Relaxed structures: P42/nmc HfO2(001) on Fd-3m MgAl2O4(100)

5 cells of HfO2(001) on 2 of MgAl2O4(100), with [2-10] along [001]; the film is strained by +1.1% and +1.1% in the plane and −0.3% along its normal. The learned potential PET-MAD placed the film on the substrate, for up to three pairs of terminations. DFT then relaxed up to 6 Å on each side of the interface, with the rest of the substrate held and the rest of the film rigid, and the same atoms of each slab alone.

The interface (36 Al, 35 Hf, 18 Mg and 142 O atoms), relaxed in r2SCAN+rVV10:
231
Lattice="5.7005 5.7005 0 -5.7005 5.7005 0 0 0 50.4" pbc="T T F"
O 1.285 3.203 6.846
O 1.285 8.903 6.846
O -1.613 4.568 7.395
O 4.088 4.568 7.395
Al -0.041 3.941 7.48
Al -0.041 9.642 7.48
Mg -2.949 3.095 8.017
Mg 2.751 3.095 8.017
O -0.086 1.124 9.091
Al -1.517 5.614 9.129
Al 4.183 5.614 9.129
O -0.086 6.825 9.091
O 0.094 4.374 9.221
O -2.915 6.973 9.196
O 2.785 6.973 9.196
O 0.094 10.075 9.221
O -2.986 4.439 9.466
O 2.715 4.439 9.466
Al -4.354 5.754 9.455
Al 1.347 5.754 9.455
Mg 0.008 2.702 10.26
Mg 0.008 8.403 10.26
O -1.615 5.713 11.139
O 4.086 5.713 11.139
Al -2.866 4.282 11.304
Al 2.835 4.283 11.304
O -4.141 5.779 11.258
O 1.56 5.779 11.258
Al -2.831 7.149 11.283
Al 2.87 7.149 11.283
O -1.575 2.849 11.384
O 1.573 2.844 11.406
O -1.575 8.55 11.384
O 1.573 8.545 11.406
Mg -0.061 5.698 12.306
Mg 5.639 5.698 12.306
O -2.85 4.122 13.197
O 2.85 4.122 13.197
O -2.85 7.279 13.197
O 2.85 7.279 13.197
Al -1.425 2.85 13.305
Al 1.425 2.85 13.305
Al -1.425 8.551 13.305
Al 1.425 8.551 13.305
O 0 1.578 13.414
O 0 4.122 13.414
O 0 7.279 13.414
O 0 9.823 13.414
Mg -2.85 5.7 14.313
Mg 2.85 5.7 14.313
O -1.272 2.85 15.212
O 1.272 2.85 15.212
O -1.272 8.551 15.212
O 1.272 8.551 15.212
Al 0 1.425 15.321
Al 0 4.275 15.321
Al 0 7.126 15.321
Al 0 9.976 15.321
O -4.429 5.7 15.429
O -1.272 5.701 15.429
O 1.272 5.7 15.429
O 4.429 5.7 15.429
Mg -2.85 2.85 16.328
Mg 2.85 2.85 16.328
O 0 1.272 17.228
O 0 4.429 17.228
O 0 6.972 17.228
O 0 10.129 17.228
Al -4.275 5.7 17.336
Al -1.425 5.7 17.336
Al 1.425 5.7 17.336
Al 4.275 5.7 17.336
O -2.85 4.429 17.445
O 2.85 4.429 17.445
O -2.85 6.972 17.445
O 2.85 6.972 17.445
Mg 0 2.85 18.344
Mg 0 8.551 18.344
O -4.122 5.7 19.243
O -1.578 5.7 19.243
O 1.578 5.701 19.243
O 4.122 5.7 19.243
Al -2.85 4.275 19.352
Al 2.85 4.275 19.352
Al -2.85 7.126 19.352
Al 2.85 7.126 19.352
O -1.578 2.85 19.46
O 1.578 2.85 19.46
O -1.578 8.551 19.46
O 1.578 8.551 19.46
Mg -0.007 5.717 20.319
Mg 0.008 11.352 20.381
O 2.865 4.089 21.25
O 2.862 7.307 21.223
O -2.862 4.165 21.287
O -2.865 7.237 21.279
Al 1.446 2.815 21.355
Al -1.444 2.909 21.373
O 0.057 4.13 21.396
Al -1.436 8.523 21.414
Al 1.431 8.536 21.408
O -0.039 1.579 21.458
O -0.038 7.249 21.468
O -0.036 9.802 21.571
Mg 2.896 5.704 22.242
Mg -2.874 5.716 22.531
Al 0.173 4.323 23.227
Al -0.137 1.46 23.291
O 1.308 2.847 23.258
O -1.175 3.013 23.286
O 1.31 8.403 23.255
Al 0.022 7.045 23.357
O -1.309 8.46 23.36
O 1.36 5.731 23.451
O -1.153 5.604 23.618
O -4.682 5.671 23.58
Al 0.078 9.704 23.554
O 4.132 6.08 23.654
Mg 2.756 2.909 24.71
Al 2.697 6.376 24.854
Mg -1.827 3.951 24.96
O 0.315 9.613 25.374
Al -4.656 5.585 25.451
O 2.711 4.774 25.622
O -3.998 7.214 25.656
O 3.363 7.865 25.685
O 1.092 6.87 25.833
O -0.104 3.842 25.968
O -3.152 4.827 26.147
O 5.203 6.044 26.266
O -1.724 8.216 26.252
Hf 1.705 8.583 26.869
Hf 4.238 4.321 27.051
Hf 0.816 5.269 27.123
Hf -0.522 2.168 27.185
Hf -2.714 6.775 27.282
O -0.931 5.94 27.892
O -2.238 2.831 28.139
O 0.264 9.467 28.105
O 1.224 1.658 28.213
O 2.503 4.752 28.159
O 1.333 7.127 28.52
O 0.158 3.809 28.668
O 4.672 6.178 28.683
O -3.223 5.271 28.783
O -2.08 8.242 28.768
Hf -1.576 4.504 29.629
Hf 1.91 3.317 29.735
Hf -4.971 5.678 29.69
Hf 3.038 6.783 29.72
Hf -0.288 7.911 29.677
O -0.863 6.172 30.637
O -2.026 2.752 30.705
O 2.494 5.066 30.718
O 0.226 9.615 30.695
O 1.373 1.584 30.77
O 4.778 6.186 31.247
O 1.362 7.349 31.194
O 0.287 3.884 31.256
O -3.131 5.011 31.279
O -2.054 8.475 31.263
Hf -0.356 2.202 32.267
Hf 4.204 4.482 32.267
Hf 0.784 5.622 32.267
Hf -2.636 6.762 32.267
Hf 1.924 9.042 32.267
O 1.355 1.633 33.291
O -2.066 2.773 33.291
O 2.495 5.053 33.291
O -0.925 6.193 33.291
O 0.215 9.614 33.291
O 0.215 3.913 33.809
O -3.205 5.053 33.809
O 4.775 6.194 33.809
O 1.355 7.334 33.809
O -2.065 8.474 33.809
Hf 1.924 3.34 34.835
Hf -1.496 4.48 34.835
Hf -4.917 5.62 34.835
Hf 3.064 6.761 34.835
Hf -0.356 7.901 34.835
O 1.356 1.63 35.86
O -2.064 2.771 35.86
O 2.497 5.051 35.86
O -0.924 6.191 35.86
O 0.216 9.611 35.86
O 0.216 3.912 36.378
O -3.205 5.052 36.378
O 4.776 6.192 36.378
O 1.356 7.332 36.378
O -2.065 8.472 36.378
Hf -0.356 2.202 37.403
Hf 4.204 4.482 37.403
Hf 0.784 5.622 37.403
Hf -2.636 6.762 37.403
Hf 1.924 9.042 37.403
O 1.358 1.641 38.4
O -2.063 2.782 38.4
O 2.498 5.062 38.4
O -0.923 6.202 38.4
O 0.217 9.622 38.4
O 0.218 3.917 39.018
O -3.203 5.057 39.018
O 4.778 6.197 39.018
O 1.358 7.337 39.018
O -2.063 8.477 39.018
Hf 1.919 3.329 40.002
Hf -1.502 4.469 40.002
Hf -4.922 5.609 40.002
Hf 3.059 6.749 40.002
Hf -0.362 7.889 40.002
O 1.376 1.613 40.957
O -2.045 2.753 40.957
O 2.516 5.033 40.957
O -0.904 6.173 40.957
O 0.236 9.593 40.957
O 0.243 3.889 41.715
O -3.178 5.029 41.715
O 4.803 6.169 41.715
O 1.383 7.309 41.715
O -2.038 8.449 41.715
Hf -0.333 2.18 42.626
Hf 4.227 4.46 42.626
Hf 0.807 5.6 42.626
Hf -2.614 6.74 42.626
Hf 1.947 9.021 42.626
O 1.378 1.609 43.551
O -2.042 2.749 43.551
O 2.518 5.029 43.551
O -0.902 6.169 43.551
O 0.238 9.589 43.551

The strained slab of P42/nmc HfO2(001) alone (35 Hf and 70 O atoms), relaxed in r2SCAN+rVV10:
105
Lattice="5.7005 5.7005 0 -5.7005 5.7005 0 0 0 30.72" pbc="T T F"
O 0.034 3.181 6.629
O -3.386 4.322 6.629
O 4.594 5.461 6.629
O 1.173 6.602 6.63
O -2.247 7.741 6.629
Hf -0.551 1.425 7.524
Hf 0.589 4.845 7.525
Hf -2.831 5.985 7.524
Hf 1.729 8.266 7.524
Hf -1.692 9.406 7.524
O -2.187 2.219 8.404
O 2.374 4.5 8.404
O -1.047 5.639 8.404
O -4.467 6.779 8.404
O 0.093 9.06 8.404
O 0.182 3.621 9.309
O -3.239 4.761 9.309
O 4.742 5.901 9.309
O 1.321 7.042 9.309
O -2.099 8.181 9.309
Hf 1.981 3.325 10.24
Hf -1.439 4.465 10.241
Hf -4.86 5.605 10.24
Hf 3.121 6.745 10.24
Hf -0.299 7.886 10.24
O 1.427 1.583 11.203
O -1.993 2.723 11.203
O 2.567 5.003 11.203
O -0.854 6.143 11.203
O 0.287 9.564 11.203
O 0.283 3.883 11.832
O -3.137 5.023 11.832
O 4.844 6.163 11.832
O 1.423 7.303 11.832
O -1.998 8.444 11.832
Hf -0.355 2.194 12.824
Hf 4.206 4.475 12.824
Hf 0.786 5.615 12.824
Hf -2.635 6.755 12.824
Hf 1.926 9.035 12.824
O 1.356 1.626 13.848
O -2.064 2.766 13.848
O 2.496 5.046 13.848
O -0.924 6.186 13.848
O 0.216 9.607 13.848
O 0.216 3.906 14.366
O -3.204 5.046 14.366
O 4.777 6.186 14.366
O 1.357 7.326 14.366
O -2.064 8.466 14.366
Hf 1.926 3.333 15.392
Hf -1.495 4.473 15.392
Hf -4.915 5.613 15.392
Hf 3.066 6.753 15.392
Hf -0.355 7.894 15.392
O 1.358 1.623 16.417
O -2.062 2.763 16.417
O 2.498 5.043 16.417
O -0.922 6.184 16.417
O 0.218 9.604 16.417
O 0.217 3.904 16.935
O -3.203 5.044 16.935
O 4.777 6.184 16.935
O 1.357 7.325 16.935
O -2.063 8.465 16.935
Hf -0.355 2.194 17.959
Hf 4.206 4.475 17.959
Hf 0.786 5.615 17.959
Hf -2.635 6.755 17.959
Hf 1.926 9.035 17.959
O 1.359 1.634 18.957
O -2.061 2.774 18.957
O 2.499 5.055 18.957
O -0.921 6.195 18.957
O 0.219 9.615 18.957
O 0.219 3.909 19.575
O -3.201 5.05 19.575
O 4.78 6.19 19.575
O 1.359 7.33 19.575
O -2.061 8.47 19.575
Hf 1.92 3.321 20.558
Hf -1.5 4.461 20.558
Hf -4.92 5.601 20.558
Hf 3.06 6.742 20.558
Hf -0.36 7.882 20.558
O 1.377 1.605 21.514
O -2.043 2.745 21.514
O 2.517 5.026 21.514
O -0.903 6.166 21.514
O 0.237 9.586 21.514
O 0.244 3.882 22.272
O -3.176 5.022 22.272
O 4.804 6.162 22.272
O 1.384 7.302 22.272
O -2.036 8.442 22.272
Hf -0.332 2.173 23.183
Hf 4.229 4.453 23.183
Hf 0.808 5.593 23.183
Hf -2.612 6.733 23.183
Hf 1.948 9.013 23.183
O 1.379 1.601 24.108
O -2.041 2.741 24.108
O 2.52 5.022 24.108
O -0.901 6.162 24.108
O 0.239 9.582 24.108
